Relaxed crystal structures

KAuCl3 (I4/m), relaxed in r2SCAN+rVV10:
{"group": "I4/m", "cell": {"a": 7.128, "c": 10.713}, "sites": [["K", "4d", 0, 0.5, 0.25], ["Au", "2a", 0, 0, 0], ["Au", "2b", 0, 0, 0.5], ["Cl", "8h", 0.2775, 0.1761, 0], ["Cl", "4e", 0, 0, 0.2826]]}
